Relaxed surfaces of TiO (C2/m)

Miller indices refer to the conventional cell with roughly a = 9.3 Å, b = 4.1 Å, c = 5.9 Å, beta = 107.5°. A slab's termination, or an adsorbate's site, needn't be the most stable one. Unless it was free, the lattice is the bulk crystal's, which may come from another functional.

A (010) slab (40 O and 40 Ti atoms), relaxed in RPBE:
80
Lattice="5.9106 0 0 0.2858 17.9505 0 0 0 20.9905" pbc="T T F"
O 1.549 4.488 7.125
O 4.647 13.463 7.125
O 1.369 1.595 7.292
O 4.511 1.654 7.29
O 4.497 7.322 7.29
O 1.729 7.38 7.292
O 1.699 10.629 7.29
O 4.467 10.57 7.292
O 1.685 16.297 7.29
O 4.827 16.356 7.292
Ti 0 0 7.45
Ti 5.905 3.192 7.429
Ti 3.103 5.783 7.429
Ti 3.098 8.975 7.45
Ti 3.093 12.167 7.429
Ti 0.291 14.758 7.429
Ti 2.961 2.942 7.48
Ti 0.137 6.033 7.48
Ti 6.059 11.917 7.48
Ti 3.235 15.008 7.48
O 2.955 0 9.431
Ti 4.468 1.329 9.402
Ti 1.444 1.427 9.402
Ti 1.655 7.549 9.401
Ti 4.541 7.646 9.403
O 0.143 8.975 9.431
Ti 1.655 10.305 9.402
Ti 4.542 10.402 9.402
Ti 4.753 16.524 9.401
Ti 1.729 16.621 9.403
O 3.018 2.928 9.454
O 5.908 2.963 9.458
Ti 4.505 4.488 9.458
O 3.101 6.012 9.458
O 5.99 6.047 9.455
O 0.206 11.903 9.454
O 3.095 11.938 9.458
Ti 1.692 13.463 9.458
O 0.289 14.988 9.458
O 3.178 15.023 9.455
Ti 0 0 11.533
O 4.507 1.525 11.533
O 1.486 1.56 11.536
O 1.612 7.415 11.536
O 4.502 7.451 11.533
Ti 3.098 8.975 11.533
O 1.695 10.5 11.533
O 4.584 10.535 11.536
O 1.689 16.426 11.533
O 4.71 16.391 11.536
Ti 3.061 3.061 11.589
Ti 5.948 3.158 11.588
O 1.549 4.488 11.559
Ti 3.061 5.817 11.588
Ti 5.948 5.914 11.589
Ti 0.248 12.036 11.589
Ti 3.135 12.134 11.588
O 4.647 13.463 11.559
Ti 0.249 14.792 11.588
Ti 3.136 14.889 11.589
Ti 1.543 1.546 13.511
Ti 4.505 4.487 13.541
Ti 1.555 7.43 13.511
Ti 4.642 10.521 13.511
Ti 1.692 13.463 13.541
Ti 4.654 16.405 13.511
Ti 4.51 1.296 13.562
Ti 4.499 7.68 13.562
Ti 1.698 10.271 13.562
Ti 1.687 16.655 13.562
O 5.904 2.834 13.701
O 3.136 2.893 13.699
O 3.106 6.141 13.701
O 5.873 6.082 13.698
O 3.091 11.809 13.701
O 0.323 11.868 13.699
O 0.293 15.117 13.701
O 3.061 15.058 13.698
O 2.956 0 13.866
O 0.143 8.975 13.866

A (010) slab with H added as an adsorbate (1 H, 40 O and 40 Ti atoms), relaxed in RPBE with the first 40 atoms held:
81
Lattice="5.9106 0 0 0.2858 17.9505 0 0 0 20.9905" pbc="T T F"
O 1.549 4.488 5.875
O 4.647 13.463 5.875
O 1.369 1.595 6.042
O 4.511 1.654 6.04
O 4.497 7.322 6.04
O 1.729 7.38 6.042
O 1.699 10.629 6.04
O 4.467 10.57 6.042
O 1.685 16.297 6.04
O 4.827 16.356 6.042
Ti 0 0 6.2
Ti 2.961 2.942 6.23
Ti 5.905 3.192 6.179
Ti 3.103 5.783 6.179
Ti 0.137 6.033 6.23
Ti 3.098 8.975 6.2
Ti 6.059 11.917 6.23
Ti 3.093 12.167 6.179
Ti 0.291 14.758 6.179
Ti 3.235 15.008 6.23
O 2.955 0 8.181
Ti 4.468 1.329 8.152
Ti 1.444 1.427 8.152
O 3.018 2.928 8.204
O 5.908 2.963 8.208
Ti 4.505 4.488 8.208
O 3.101 6.012 8.208
O 5.99 6.047 8.205
Ti 1.655 7.549 8.151
Ti 4.541 7.646 8.153
O 0.143 8.975 8.181
Ti 1.655 10.305 8.152
Ti 4.542 10.402 8.152
O 0.206 11.903 8.204
O 3.095 11.938 8.208
Ti 1.692 13.463 8.208
O 0.289 14.988 8.208
O 3.178 15.023 8.205
Ti 4.753 16.524 8.151
Ti 1.729 16.621 8.153
Ti 0.015 0.019 10.288
O 4.518 1.532 10.304
O 1.521 1.56 10.285
Ti 3.092 3.075 10.339
Ti 0.061 3.155 10.334
O 1.567 4.49 10.311
Ti 3.073 5.819 10.338
Ti 5.956 5.913 10.338
O 1.617 7.416 10.287
O 4.508 7.456 10.281
Ti 3.097 8.975 10.281
O 1.687 10.494 10.281
O 4.578 10.536 10.289
Ti 0.238 12.033 10.333
Ti 3.123 12.129 10.341
O 4.628 13.459 10.313
Ti 6.137 14.795 10.33
Ti 3.108 14.88 10.346
O 1.669 16.417 10.308
O 4.69 16.398 10.261
Ti 4.586 16.377 12.21
Ti 4.65 1.242 12.345
Ti 1.568 1.524 12.254
Ti 4.532 4.484 12.284
Ti 1.565 7.433 12.262
Ti 4.509 7.678 12.308
Ti 1.683 10.271 12.308
Ti 4.625 10.516 12.264
Ti 1.651 13.459 12.291
O 3.19 2.854 12.418
O 5.935 2.881 12.43
O 5.889 6.089 12.446
O 0.301 11.862 12.448
O 2.978 15.063 12.446
O 6.141 15.096 12.424
Ti 1.565 16.724 12.355
O 3.116 6.148 12.454
O 3.074 11.802 12.455
O 6.051 8.974 12.621
O 3.273 17.932 12.614
H 0.332 0.329 13.191

A (010) slab with H added as an adsorbate (1 H, 40 O and 40 Ti atoms), relaxed in RPBE with the first 40 atoms held:
81
Lattice="5.9106 0 0 0.2858 17.9505 0 0 0 20.9905" pbc="T T F"
O 1.549 4.488 5.875
O 4.647 13.463 5.875
O 1.369 1.595 6.042
O 4.511 1.654 6.04
O 4.497 7.322 6.04
O 1.729 7.38 6.042
O 1.699 10.629 6.04
O 4.467 10.57 6.042
O 1.685 16.297 6.04
O 4.827 16.356 6.042
Ti 0 0 6.2
Ti 2.961 2.942 6.23
Ti 5.905 3.192 6.179
Ti 3.103 5.783 6.179
Ti 0.137 6.033 6.23
Ti 3.098 8.975 6.2
Ti 6.059 11.917 6.23
Ti 3.093 12.167 6.179
Ti 0.291 14.758 6.179
Ti 3.235 15.008 6.23
O 2.955 0 8.181
Ti 4.467 1.329 8.152
Ti 1.444 1.427 8.151
O 3.018 2.928 8.205
O 5.908 2.963 8.208
Ti 4.504 4.488 8.208
O 3.101 6.012 8.208
O 5.99 6.047 8.205
Ti 1.654 7.549 8.151
Ti 4.541 7.646 8.152
O 0.143 8.975 8.181
Ti 1.655 10.305 8.152
Ti 4.542 10.402 8.151
O 0.206 11.903 8.205
O 3.095 11.938 8.208
Ti 1.692 13.463 8.208
O 0.289 14.988 8.208
O 3.178 15.023 8.205
Ti 4.753 16.524 8.151
Ti 1.729 16.621 8.152
Ti 0 0 10.314
O 4.492 1.523 10.287
O 1.481 1.558 10.292
Ti 3.051 3.077 10.334
Ti 5.939 3.159 10.342
O 1.545 4.492 10.309
Ti 3.064 5.821 10.335
Ti 5.944 5.916 10.337
O 1.611 7.416 10.285
O 4.504 7.457 10.282
Ti 3.098 8.975 10.279
O 1.692 10.494 10.282
O 4.585 10.534 10.285
Ti 0.252 12.034 10.337
Ti 3.133 12.129 10.335
O 4.652 13.459 10.309
Ti 0.257 14.792 10.342
Ti 3.146 14.874 10.334
O 1.704 16.428 10.287
O 4.715 16.392 10.292
H 0 0 12.314
Ti 4.489 1.341 12.309
Ti 1.523 1.525 12.26
Ti 4.501 4.499 12.287
Ti 1.552 7.432 12.259
Ti 4.495 7.685 12.31
Ti 1.701 10.265 12.31
Ti 4.644 10.519 12.259
Ti 1.695 13.452 12.287
Ti 4.673 16.426 12.26
Ti 1.708 16.609 12.309
O 3.108 2.901 12.442
O 3.101 6.147 12.45
O 5.87 6.087 12.447
O 3.095 11.803 12.45
O 0.326 11.863 12.447
O 3.088 15.05 12.442
O 5.891 2.87 12.451
O 0.305 15.081 12.451
O 0.143 8.975 12.62
O 2.955 0 12.669

A (010) slab with H added as an adsorbate (1 H, 40 O and 40 Ti atoms), relaxed in RPBE with the first 40 atoms held:
81
Lattice="5.9106 0 0 0.2858 17.9505 0 0 0 20.9905" pbc="T T F"
O 1.549 4.488 5.875
O 4.647 13.463 5.875
O 1.369 1.595 6.042
O 4.511 1.654 6.04
O 4.497 7.322 6.04
O 1.729 7.38 6.042
O 1.699 10.629 6.04
O 4.467 10.57 6.042
O 1.685 16.297 6.04
O 4.827 16.356 6.042
Ti 0 0 6.2
Ti 2.961 2.942 6.23
Ti 5.905 3.192 6.179
Ti 3.103 5.783 6.179
Ti 0.137 6.033 6.23
Ti 3.098 8.975 6.2
Ti 6.059 11.917 6.23
Ti 3.093 12.167 6.179
Ti 0.291 14.758 6.179
Ti 3.235 15.008 6.23
O 2.955 0 8.181
Ti 4.468 1.329 8.152
Ti 1.444 1.427 8.152
O 3.018 2.928 8.204
O 5.908 2.963 8.208
Ti 4.505 4.488 8.208
O 3.101 6.012 8.208
O 5.99 6.047 8.205
Ti 1.655 7.549 8.151
Ti 4.541 7.646 8.153
O 0.143 8.975 8.181
Ti 1.655 10.305 8.152
Ti 4.542 10.402 8.152
O 0.206 11.903 8.204
O 3.095 11.938 8.208
Ti 1.692 13.463 8.208
O 0.289 14.988 8.208
O 3.178 15.023 8.205
Ti 4.753 16.524 8.151
Ti 1.729 16.621 8.153
O 1.482 1.549 10.291
O 4.524 1.519 10.273
Ti 3.058 3.051 10.342
Ti 5.951 3.161 10.333
O 1.55 4.49 10.308
Ti 3.059 5.821 10.338
Ti 5.947 5.917 10.337
O 1.611 7.42 10.287
O 4.501 7.456 10.283
Ti 3.096 8.979 10.28
O 1.695 10.509 10.283
O 4.58 10.54 10.285
Ti 0.241 12.041 10.338
Ti 3.139 12.145 10.339
O 4.642 13.476 10.313
Ti 0.245 14.811 10.338
Ti 3.121 14.93 10.333
O 1.678 16.398 10.263
O 4.705 16.406 10.294
Ti 0.308 17.926 10.283
Ti 4.486 1.313 12.285
Ti 1.547 1.563 12.269
Ti 4.508 4.49 12.29
Ti 1.555 7.435 12.261
Ti 4.501 7.688 12.31
Ti 1.691 10.277 12.311
Ti 4.639 10.535 12.26
Ti 1.678 13.482 12.296
Ti 4.642 16.384 12.273
O 5.904 2.838 12.442
O 5.874 6.089 12.443
O 3.107 6.152 12.448
O 3.085 11.813 12.446
O 0.318 11.877 12.443
O 0.283 15.112 12.413
O 3.059 15.064 12.427
O 3.131 2.912 12.452
O 2.97 0.015 12.586
O 6.05 8.983 12.618
Ti 1.715 16.646 12.607
H 1.563 16.641 14.36
